Relaxed structures: Fm-3m Al(111) on P6/mmm LaGa2(0001)

7 cells of Al(111) on 3 of LaGa2(0001), with [12-3] along [1-100]; the film is strained by −0.3% and −0.3% in the plane and +0.4% along its normal. The learned potential PET-MAD placed the film on the substrate, for up to three pairs of terminations. DFT then relaxed up to 6 Å on each side of the interface, with the rest of the substrate held and the rest of the film rigid, and the same atoms of each slab alone.

The strained slab of Fm-3m Al(111) alone (Al42), relaxed in r2SCAN+rVV10:
42
Lattice="0 7.4186 0 -6.4247 -3.7093 0 0 0 25.6" pbc="T T F"
Al -5.192 -2.306 6.987
Al -3.357 -0.186 6.987
Al -6.11 0.344 6.987
Al -1.521 1.934 6.987
Al -4.274 2.464 6.987
Al -2.439 4.583 6.987
Al -0.603 6.703 6.987
Al -4.891 -0.735 9.323
Al -0.302 0.854 9.323
Al -3.055 1.384 9.323
Al -5.809 1.914 9.323
Al -1.22 3.504 9.323
Al -3.973 4.034 9.323
Al -2.138 6.153 9.323
Al -3.675 -1.797 11.648
Al -1.839 0.322 11.648
Al -4.593 0.852 11.648
Al -0.004 2.442 11.648
Al -2.757 2.972 11.648
Al -5.51 3.502 11.648
Al -0.921 5.091 11.648
Al -5.205 -2.327 13.953
Al -3.369 -0.208 13.953
Al -6.122 0.322 13.953
Al -1.533 1.912 13.953
Al -4.287 2.442 13.953
Al -2.451 4.562 13.953
Al -0.616 6.681 13.953
Al -4.897 -0.741 16.254
Al -0.308 0.849 16.254
Al -3.062 1.379 16.254
Al -5.815 1.909 16.254
Al -1.226 3.498 16.254
Al -3.979 4.028 16.254
Al -2.144 6.148 16.254
Al -3.678 -1.804 18.576
Al -1.843 0.316 18.576
Al -4.596 0.846 18.576
Al -0.007 2.436 18.576
Al -2.76 2.965 18.576
Al -5.514 3.495 18.576
Al -0.925 5.085 18.576

The interface (Al42Ga18La9), relaxed in r2SCAN+rVV10:
69
Lattice="0 7.4186 0 -6.4247 -3.7093 0 0 0 38.4" pbc="T T F"
La -6.424 -3.709 6.852
La -4.282 0.001 6.852
La -2.141 3.71 6.852
Ga -6.421 -1.241 8.786
Ga -6.422 1.233 8.759
Ga -2.139 1.233 8.759
Ga -4.28 2.468 8.786
Ga -4.281 4.942 8.759
Ga -2.138 6.178 8.786
La -4.275 0 11.099
La -6.417 3.709 11.099
La -2.134 3.709 11.099
Ga -4.283 -2.473 13.245
Ga -2.142 -1.236 13.245
Ga -2.142 1.236 13.245
Ga -4.283 2.473 13.245
Ga 0 2.473 13.245
Ga 0 4.946 13.245
La -4.281 0.039 15.493
La -0.032 -0.017 15.492
La -2.112 3.69 15.492
Ga -4.283 -2.471 17.279
Ga -6.366 -1.241 17.613
Ga -4.308 2.532 17.619
Ga 0 4.946 17.635
Ga -2.175 6.138 17.611
Ga -2.143 1.239 17.705
Al -5.246 0.142 20.001
Al -6.084 2.801 19.992
Al -1.539 4.453 19.992
Al -4.289 4.937 19.981
Al -2.483 -0.328 20.081
Al -0.634 1.726 20.079
Al -3.333 2.302 20.088
Al -4.915 1.76 22.331
Al -0.32 3.349 22.327
Al -1.243 5.985 22.326
Al -5.816 -3.019 22.365
Al -4.005 -0.909 22.367
Al -2.156 1.225 22.371
Al -3.089 3.89 22.366
Al -5.527 -1.425 24.682
Al -0.938 0.165 24.682
Al -3.692 0.695 24.682
Al -1.856 2.815 24.682
Al -4.609 3.345 24.682
Al -0.02 4.934 24.682
Al -2.774 5.464 24.682
Al -4.303 -2.484 26.987
Al -2.468 -0.365 26.987
Al -5.221 0.165 26.987
Al -0.632 1.755 26.987
Al -3.386 2.285 26.987
Al -6.139 2.815 26.987
Al -1.55 4.404 26.987
Al -5.832 -3.018 29.288
Al -3.996 -0.898 29.288
Al -2.161 1.222 29.288
Al -4.914 1.752 29.288
Al -0.325 3.341 29.288
Al -3.078 3.871 29.288
Al -1.243 5.991 29.288
Al -5.531 -1.431 31.61
Al -0.942 0.159 31.61
Al -3.695 0.689 31.61
Al -1.859 2.808 31.61
Al -4.613 3.338 31.61
Al -0.024 4.928 31.61
Al -2.777 5.458 31.61
